Relaxed point defects in Cd2GeSiP4 (I-4)

Each is one defect in a periodic cell, named by the atoms that it adds and removes. Nearby atoms may have rearranged, and its site needn't be the most stable one. Unless it was free, the lattice is the bulk crystal's, which may come from another functional.

Cd in place of one Si atom (Cd13Ge6P24Si5, charge -2), relaxed in r2SCAN:
48
Lattice="2.8639 -8.5918 -5.3235 2.8639 8.5918 -5.3235 8.5918 -2.8639 5.3235" pbc="T T T"
Cd 5.736 -0.013 -10.616
Cd 5.791 -2.938 -8.005
Si 8.595 -0.058 -7.98
Cd 5.663 2.889 -7.898
P 4.281 -4.548 -6.66
P 7.246 -1.308 -6.704
P 4.271 1.146 -6.642
Ge 5.816 -0.072 -5.366
Cd 2.885 -2.852 -5.331
Ge 5.662 -5.824 -5.248
Cd 8.637 -2.865 -5.218
P 4.413 4.335 -4.172
P 7.048 1.345 -4.121
P 4.532 -1.451 -3.967
P 6.884 -4.277 -3.944
P 12.734 -4.278 -3.863
P 10.313 -1.441 -3.899
P 4.445 -7.218 -3.829
Cd 8.612 -5.721 -2.711
Si 5.703 -2.863 -2.668
Si 11.498 -2.873 -2.653
Cd 8.558 -0.026 -2.709
Cd 2.861 0.055 -2.693
Cd 5.733 2.869 -2.645
Cd 8.624 5.72 -2.616
P 1.351 -1.59 -1.471
P 10.105 -9.785 -1.362
P 7.172 -7.427 -1.419
P 10.06 -4.056 -1.379
P 4.299 -4.017 -1.36
P 7.104 -1.654 -1.365
P 9.993 1.701 -1.44
P 4.196 1.543 -1.197
P 7.258 4.192 -1.193
Cd 5.729 -5.758 -0.086
Ge 2.763 -2.803 -0.063
Cd 11.409 0.038 -0.116
Ge 8.615 -8.595 -0.006
Ge 8.583 -2.847 -0.019
Ge 8.658 2.934 0.037
Cd 5.7 -0.02 0.071
P 7.359 -4.328 1.303
P 9.795 -1.357 1.32
P 7.433 1.407 1.349
P 9.797 -7.097 1.356
P 4.041 -1.457 1.381
Si 8.549 -5.709 2.622
Si 8.614 0.019 2.658

Cd in place of one Si atom (Cd13Ge6P24Si5, charge -1, atomic moments summing to 0.6 μB), relaxed in r2SCAN:
48
Lattice="2.8639 -8.5918 -5.3235 2.8639 8.5918 -5.3235 8.5918 -2.8639 5.3235" pbc="T T T"
Cd 5.734 -0.009 -10.613
Cd 5.801 -2.957 -7.981
Si 8.589 -0.054 -7.975
Cd 5.665 2.893 -7.914
P 4.286 -4.551 -6.653
P 7.247 -1.305 -6.687
P 4.264 1.159 -6.66
Ge 5.789 -0.068 -5.373
Cd 2.885 -2.854 -5.328
Ge 5.659 -5.822 -5.23
Cd 8.632 -2.881 -5.222
P 7.038 1.386 -4.157
P 4.413 4.315 -4.212
P 4.528 -1.445 -3.967
P 6.895 -4.284 -3.943
P 12.748 -4.279 -3.855
P 10.303 -1.45 -3.912
P 4.442 -7.222 -3.829
Cd 8.614 -5.725 -2.7
Si 5.714 -2.855 -2.682
Si 11.491 -2.879 -2.651
Cd 2.852 0.039 -2.684
Cd 8.55 -0.007 -2.698
Cd 5.726 2.875 -2.6
P 1.345 -1.596 -1.454
P 10.107 -9.782 -1.352
P 7.173 -7.431 -1.417
P 10.062 -4.061 -1.375
P 4.31 -4.019 -1.384
P 7.103 -1.646 -1.37
P 9.987 1.708 -1.43
P 4.18 1.541 -1.198
P 7.291 4.2 -1.21
Cd 5.751 -5.733 -0.115
Ge 2.797 -2.803 -0.078
Cd 11.374 -0.003 -0.12
Ge 8.614 -8.596 -0.006
Ge 8.587 -2.848 -0.022
Cd 5.7 -0.025 0.066
Ge 8.659 2.93 0.068
P 7.358 -4.321 1.303
P 9.788 -1.369 1.335
P 9.792 -7.1 1.355
P 4.039 -1.454 1.385
P 7.426 1.401 1.351
Si 8.555 -5.708 2.619
Cd 5.783 -2.849 2.695
Si 8.612 0.02 2.669

Cd in place of one Ge atom (Cd13Ge5P24Si6, charge -2), relaxed in r2SCAN:
48
Lattice="2.8639 -8.5918 -5.3235 2.8639 8.5918 -5.3235 8.5918 -2.8639 5.3235" pbc="T T T"
Cd 5.718 -0.007 -10.605
Cd 5.748 -2.867 -8.055
Cd 5.697 2.846 -8.019
P 7.267 -1.252 -6.867
P 4.142 1.277 -6.801
P 4.265 -4.513 -6.704
Cd 8.505 -2.819 -5.366
Ge 5.736 -5.725 -5.337
Cd 2.875 -2.864 -5.297
Cd 5.724 -0.002 -5.342
Ge 11.417 0.007 -5.333
Cd 2.869 2.838 -5.327
Ge 5.752 5.683 -5.327
Cd 8.609 2.803 -5.233
P 4.558 -7.211 -3.978
P 6.916 -4.256 -3.958
P 10.152 -1.442 -4.016
P 4.558 4.22 -3.97
P 12.608 -4.219 -3.928
P 4.46 -1.577 -3.847
P 7.001 1.516 -3.814
Si 5.781 -8.668 -2.741
Cd 8.585 -5.716 -2.662
Si 11.377 -2.776 -2.697
Cd 8.591 5.731 -2.653
Si 5.655 -2.934 -2.631
Cd 2.885 -0.028 -2.624
Cd 8.608 0.027 -2.591
Si 5.811 2.901 -2.638
Si 11.46 2.86 -2.641
P 10.062 -9.784 -1.35
P 7.115 -7.403 -1.402
P 10.066 -4.063 -1.371
P 7.131 -1.729 -1.382
P 4.354 1.704 -1.384
P 4.337 -4.177 -1.312
P 1.393 -1.68 -1.322
P 10.083 1.692 -1.303
P 7.118 4.129 -1.292
Cd 5.784 0.017 -0.09
Ge 8.598 -2.882 0.006
Ge 8.592 2.903 0.01
P 9.761 -7.107 1.341
P 4.161 -1.402 1.265
P 7.402 -4.333 1.391
P 9.795 -1.406 1.39
P 7.392 1.4 1.355
Si 8.593 0.002 2.661

Cd in place of one Ge atom (Cd13Ge5P24Si6, charge -1, atomic moments summing to 0.5 μB), relaxed in r2SCAN:
48
Lattice="2.8639 -8.5918 -5.3235 2.8639 8.5918 -5.3235 8.5918 -2.8639 5.3235" pbc="T T T"
Cd 5.721 -0.001 -10.613
Cd 5.724 -2.894 -8.063
P 7.245 -1.243 -6.901
P 4.148 1.276 -6.838
P 4.261 -4.515 -6.698
Cd 8.487 -2.799 -5.367
Ge 5.74 -5.717 -5.338
Cd 2.869 -2.872 -5.294
Cd 5.738 0.003 -5.31
Ge 11.425 0.002 -5.339
Cd 2.87 2.828 -5.313
Ge 5.758 5.683 -5.328
Cd 8.624 2.817 -5.246
P 4.568 -7.212 -3.989
P 6.918 -4.245 -3.959
P 10.158 -1.437 -4.008
P 4.566 4.211 -3.973
P 12.621 -4.229 -3.943
P 4.437 -1.563 -3.846
P 6.998 1.553 -3.822
Si 5.793 -8.657 -2.753
Cd 2.867 -5.744 -2.719
Cd 8.576 -5.715 -2.664
Si 11.371 -2.818 -2.71
Si 5.665 -2.918 -2.635
Cd 2.871 -0.027 -2.605
Cd 8.601 0.02 -2.596
Si 5.796 2.909 -2.601
Si 11.462 2.854 -2.636
P 10.065 -9.789 -1.353
P 7.113 -7.401 -1.396
P 10.061 -4.071 -1.365
P 7.129 -1.715 -1.379
P 4.351 1.696 -1.37
P 4.342 -4.168 -1.325
P 1.387 -1.691 -1.311
P 10.066 1.681 -1.311
P 7.122 4.146 -1.284
Cd 5.783 0.016 -0.072
Ge 8.604 -2.875 0.007
Ge 8.58 2.897 0.021
P 9.762 -7.118 1.349
P 4.162 -1.413 1.271
P 7.411 -4.334 1.386
P 9.801 -1.409 1.397
P 7.386 1.399 1.366
Cd 5.739 -2.864 2.667
Si 8.592 0.001 2.663

Si in place of one Cd atom (Cd11Ge6P24Si7, charge +2), relaxed in r2SCAN:
48
Lattice="2.8639 -8.5918 -5.3235 2.8639 8.5918 -5.3235 8.5918 -2.8639 5.3235" pbc="T T T"
Cd 5.759 -2.851 -7.976
Si 8.549 -0.081 -7.975
Cd 5.692 2.878 -7.994
P 4.253 -4.512 -6.712
P 4.285 1.218 -6.674
P 7.188 -1.24 -6.623
Ge 5.683 -5.758 -5.386
Cd 8.552 -2.95 -5.268
Ge 5.714 -0.003 -5.3
Ge 11.437 -0.026 -5.274
Cd 2.892 2.882 -5.33
Ge 5.707 5.769 -5.267
P 4.367 -7.324 -4.052
P 12.822 -4.139 -4.064
P 4.491 -1.473 -3.952
P 10.226 -1.49 -3.954
P 6.93 1.475 -3.964
P 6.839 -4.346 -3.92
P 4.521 4.27 -3.943
Cd 8.596 -5.736 -2.671
Si 5.69 -2.868 -2.664
Si 11.51 -2.805 -2.684
Cd 2.875 0.028 -2.664
Cd 8.563 -0.001 -2.67
Si 5.737 2.861 -2.664
Cd 8.603 5.694 -2.657
P 7.13 -7.424 -1.402
P 10.112 -4.077 -1.44
P 4.257 -4.028 -1.376
P 7.118 -1.677 -1.382
P 10.078 1.646 -1.396
P 4.348 1.651 -1.357
P 10.184 -9.924 -1.267
P 1.267 -1.505 -1.271
P 7.132 4.058 -1.343
Ge 8.629 -2.865 -0.068
Cd 5.705 -5.729 -0.029
Cd 11.45 -5.719 -0.014
Cd 5.786 0.024 0.006
Ge 8.651 2.857 -0.048
P 7.38 -4.309 1.293
P 9.833 -1.412 1.315
P 9.789 -7.082 1.369
P 4.102 -1.378 1.384
P 7.453 1.411 1.401
Si 8.527 -5.68 2.638
Si 8.669 -0.047 2.641
Si 8.591 -2.858 5.319

Si in place of one Cd atom (Cd11Ge6P24Si7, charge +1, atomic moments summing to 0.4 μB), relaxed in r2SCAN:
48
Lattice="2.8639 -8.5918 -5.3235 2.8639 8.5918 -5.3235 8.5918 -2.8639 5.3235" pbc="T T T"
Cd 5.769 -2.84 -8.011
Si 8.517 -0.059 -8.013
P 4.257 -4.509 -6.733
P 4.28 1.221 -6.673
P 7.182 -1.226 -6.636
Ge 5.67 -5.764 -5.391
Cd 8.579 -2.92 -5.291
Ge 5.709 -0.003 -5.296
Cd 2.892 2.878 -5.305
Cd 8.569 2.868 -5.316
Ge 5.771 5.703 -5.297
P 4.332 -7.342 -4.104
P 12.832 -4.113 -4.083
P 6.862 -4.33 -3.969
P 10.237 -1.45 -3.975
P 4.489 -1.482 -3.943
P 6.928 1.464 -3.944
P 4.553 4.251 -3.937
Cd 2.818 -5.722 -2.71
Cd 8.581 -5.734 -2.679
Si 5.708 -2.892 -2.676
Si 11.512 -2.789 -2.714
Cd 8.578 -0.005 -2.655
Cd 2.843 -0.014 -2.632
Si 5.735 2.846 -2.643
Cd 8.638 5.735 -2.602
P 10.115 -4.07 -1.454
P 7.035 -7.359 -1.426
P 4.318 -4.099 -1.389
P 7.12 -1.694 -1.377
P 10.087 1.652 -1.379
P 4.336 1.633 -1.35
P 7.144 4.049 -1.342
P 10.16 -9.862 -1.193
P 1.319 -1.574 -1.194
Ge 8.629 -2.882 -0.052
Ge 8.532 -8.527 -0.01
Cd 11.445 -5.725 -0.017
Cd 5.77 -0.001 0.02
Ge 8.659 2.863 -0.027
P 7.381 -4.305 1.336
P 9.826 -1.418 1.336
P 9.763 -7.055 1.378
P 4.1 -1.402 1.404
P 7.444 1.403 1.402
Si 8.561 -5.662 2.679
Si 8.636 -0.058 2.665
Si 8.588 -2.871 5.208

Ge in place of one Cd atom (Cd11Ge7P24Si6, charge +2), relaxed in r2SCAN:
48
Lattice="2.8639 -8.5918 -5.3235 2.8639 8.5918 -5.3235 8.5918 -2.8639 5.3235" pbc="T T T"
Cd 5.762 -2.869 -7.968
Si 8.558 -0.07 -7.974
Cd 5.688 2.891 -7.979
P 4.252 -4.525 -6.703
P 4.28 1.213 -6.68
P 7.189 -1.236 -6.637
Ge 5.7 -5.749 -5.375
Cd 8.562 -2.934 -5.278
Ge 5.719 -0.002 -5.309
Ge 11.438 -0.014 -5.281
Cd 2.888 2.875 -5.33
Ge 5.713 5.756 -5.269
P 4.401 -7.276 -4.016
P 12.776 -4.19 -4.018
P 4.499 -1.474 -3.962
P 10.234 -1.484 -3.959
P 6.934 1.471 -3.968
P 6.863 -4.33 -3.924
P 4.522 4.261 -3.947
Cd 8.597 -5.731 -2.667
Si 5.696 -2.867 -2.669
Si 11.491 -2.814 -2.674
Cd 2.889 0.034 -2.676
Cd 8.568 -0.003 -2.671
Si 5.738 2.856 -2.669
Cd 8.592 5.693 -2.666
P 7.13 -7.418 -1.398
P 10.099 -4.075 -1.419
P 4.272 -4.029 -1.371
P 7.118 -1.676 -1.382
P 10.075 1.645 -1.39
P 4.349 1.656 -1.356
P 10.143 -9.887 -1.303
P 1.318 -1.546 -1.312
P 7.125 4.059 -1.349
Ge 8.618 -2.862 -0.054
Ge 8.634 2.854 -0.05
Cd 5.708 -5.728 -0.024
Cd 11.453 -5.722 -0.014
Cd 5.778 0.018 0.001
Ge 11.453 5.723 -0.002
P 7.38 -4.313 1.307
P 9.826 -1.409 1.325
P 9.788 -7.085 1.367
P 4.096 -1.378 1.378
P 7.437 1.414 1.39
Si 8.531 -5.693 2.637
Si 8.656 -0.031 2.632

P in place of one Si atom (Cd24Ge12P49Si11, charge +1), relaxed in r2SCAN:
96
Lattice="8.5918 8.5918 5.3235 8.5918 -8.5918 -5.3235 -5.7278 5.7278 -10.6469" pbc="T T T"
P 4.531 -1.467 -14.611
Cd 2.867 0.002 -13.326
P 4.343 -4.039 -11.979
P -1.386 1.661 -11.987
P 4.34 1.657 -12.017
Ge 8.602 2.876 -10.654
Cd 5.743 0.027 -10.646
Ge -2.864 2.873 -10.64
Ge 2.896 2.864 -10.646
Cd -0.003 5.737 -10.637
P 7.391 -4.329 -9.291
P 4.044 -1.358 -9.254
P 1.68 1.361 -9.262
P 7.403 1.403 -9.282
P -1.664 4.339 -9.273
P 4.07 4.339 -9.278
P 9.798 4.338 -9.279
P 1.664 7.135 -9.283
P 7.386 7.13 -9.287
Cd 5.741 -2.872 -7.964
P 2.866 0.006 -7.985
Si 8.603 0.007 -7.986
Cd -0.007 2.878 -7.964
Cd 5.743 2.878 -8.007
Cd 11.461 2.882 -7.966
Si -2.863 5.743 -7.976
Si 2.868 5.745 -7.987
Si 8.587 5.73 -7.992
Cd -0.003 8.597 -7.979
Cd 5.732 8.607 -7.986
P 7.203 -6.933 -6.694
P 1.511 -1.182 -6.715
P 7.206 -1.204 -6.695
P 4.228 1.187 -6.715
P 9.992 1.206 -6.688
P 1.47 4.542 -6.696
P 7.203 4.527 -6.68
P -1.475 6.942 -6.673
P 4.262 6.944 -6.692
P 9.981 6.943 -6.698
P 1.476 10.263 -6.694
Ge 5.734 -5.733 -5.33
Cd 2.892 -2.88 -5.321
Cd 8.599 -2.87 -5.322
Ge 0.008 0.035 -5.331
Ge 5.725 -0.038 -5.329
Ge 11.452 -0.004 -5.326
Cd 2.837 2.882 -5.325
Cd 8.591 2.855 -5.326
Cd 14.317 2.862 -5.316
Ge 0.001 5.737 -5.321
Ge 5.724 5.731 -5.333
Ge 11.423 5.736 -5.323
Cd 2.864 8.604 -5.322
Cd 8.57 8.563 -5.32
P 6.926 -4.259 -3.964
P 10.252 -1.469 -3.958
P 1.207 1.478 -3.953
P 6.908 1.462 -3.979
P 12.654 1.463 -3.965
P 4.525 4.251 -3.982
P 10.254 4.258 -3.957
P 1.204 7.201 -3.961
P 4.524 10.003 -3.951
P 4.522 -1.473 -3.944
P 6.911 7.196 -3.95
Si 5.734 -2.876 -2.651
Si 11.465 -2.858 -2.665
Cd 8.579 -0.01 -2.662
Cd 14.337 -0.001 -2.685
Si 0 2.876 -2.656
Si 5.725 2.866 -2.669
Si 11.457 2.855 -2.666
Cd 2.872 5.729 -2.672
Cd 8.583 5.723 -2.688
Si 5.716 8.598 -2.658
Cd 2.867 0.01 -2.646
P 12.863 -1.654 -1.377
P 4.339 1.67 -1.361
P 10.053 1.66 -1.372
P 1.404 4.075 -1.373
P 7.124 4.071 -1.374
P 12.854 4.058 -1.377
P 4.333 7.388 -1.363
P 7.124 9.8 -1.375
P 7.116 -1.677 -1.337
Cd 0.003 0.002 -0.001
Cd 11.462 0.004 -0.015
Ge 2.864 2.87 -0.003
Ge 8.591 2.869 -0.007
Cd 5.722 5.726 -0.003
P 9.797 4.345 1.349
P 7.418 7.118 1.329
P 4.064 4.332 1.365
Si 8.604 5.736 2.658
P 9.994 6.935 3.957

P in place of one Ge atom (Cd24Ge11P49Si12, charge +1), relaxed in r2SCAN:
96
Lattice="8.5918 8.5918 5.3235 8.5918 -8.5918 -5.3235 -5.7278 5.7278 -10.6469" pbc="T T T"
P 4.512 -1.456 -14.611
Cd 2.888 0.012 -13.286
P -1.386 1.666 -11.996
P 4.346 1.678 -11.997
P 4.27 -4.01 -11.937
P 2.866 -2.865 -10.655
Cd 5.735 -0.002 -10.664
Ge 8.591 2.86 -10.656
Cd 0.01 0.008 -10.626
Ge -2.869 2.87 -10.637
Ge 2.874 2.89 -10.648
Cd -0.023 5.724 -10.613
P 4.007 -1.466 -9.358
P 7.405 -4.334 -9.299
P 1.67 1.412 -9.289
P 7.389 1.394 -9.282
P 9.807 4.322 -9.285
P 4.075 4.362 -9.29
P 1.671 7.134 -9.3
P -1.708 4.335 -9.231
P 7.438 7.137 -9.242
Cd 5.738 -2.878 -8.01
Si 2.83 -0.02 -8.008
Si 8.592 -0.004 -7.989
Cd 0.005 2.88 -7.979
Cd 5.724 2.872 -8.004
Cd 11.441 2.858 -7.961
Si 8.619 5.693 -7.968
Si -2.887 5.777 -7.961
Si 2.871 5.751 -7.989
Cd 0.016 8.604 -7.998
Cd 5.735 8.6 -7.977
P 7.207 -6.926 -6.694
P 1.465 -1.214 -6.689
P 7.189 -1.216 -6.707
P 4.27 1.164 -6.745
P 9.982 1.191 -6.677
P 1.485 4.535 -6.698
P 7.195 4.528 -6.684
P -1.453 6.941 -6.69
P 4.263 6.946 -6.687
P 1.48 10.256 -6.686
P 10.059 6.878 -6.617
Cd 2.873 2.844 -5.359
Ge 5.756 -5.723 -5.316
Cd 2.867 -2.859 -5.308
Cd 8.584 -2.868 -5.321
Ge -0.002 0.004 -5.324
Ge 5.734 -0.006 -5.338
Ge 11.457 -0.013 -5.326
Cd 8.589 2.869 -5.34
Cd 14.325 2.855 -5.305
Ge 0.017 5.73 -5.33
Ge 5.717 5.731 -5.329
Cd 2.871 8.604 -5.311
P 4.539 -1.465 -3.959
P 10.253 -1.471 -3.958
P 1.214 1.467 -3.97
P 6.932 1.469 -3.966
P 12.662 1.462 -3.966
P 4.524 4.244 -3.977
P 10.319 4.329 -4.034
P 1.206 7.198 -3.96
P 6.915 7.207 -3.973
P 6.942 -4.266 -3.926
P 4.521 10.008 -3.935
Si 11.468 -2.855 -2.662
Cd 2.876 0.007 -2.661
Cd 8.597 0.005 -2.659
Cd 14.334 -0.003 -2.662
Si 0.014 2.863 -2.669
Si 5.73 2.863 -2.666
Si 11.509 2.892 -2.68
Cd 2.873 5.724 -2.67
Cd 8.587 5.753 -2.689
Si 5.726 8.601 -2.656
Si 5.732 -2.856 -2.648
P 7.116 -1.644 -1.351
P 12.856 -1.646 -1.362
P 4.34 1.666 -1.352
P 10.078 1.704 -1.403
P 1.394 4.076 -1.373
P 7.146 4.076 -1.401
P 12.872 4.083 -1.355
P 4.341 7.385 -1.366
P 7.128 9.804 -1.373
Cd 0.005 -0.005 -0.014
Cd 11.476 0.037 0.001
Ge 2.862 2.878 -0.007
Ge 8.602 2.879 -0.015
Cd 5.741 5.72 -0.011
P 4.068 4.335 1.362
P 9.796 4.334 1.365
P 7.395 7.119 1.356
Si 8.599 5.734 2.662
P 10 6.933 3.952
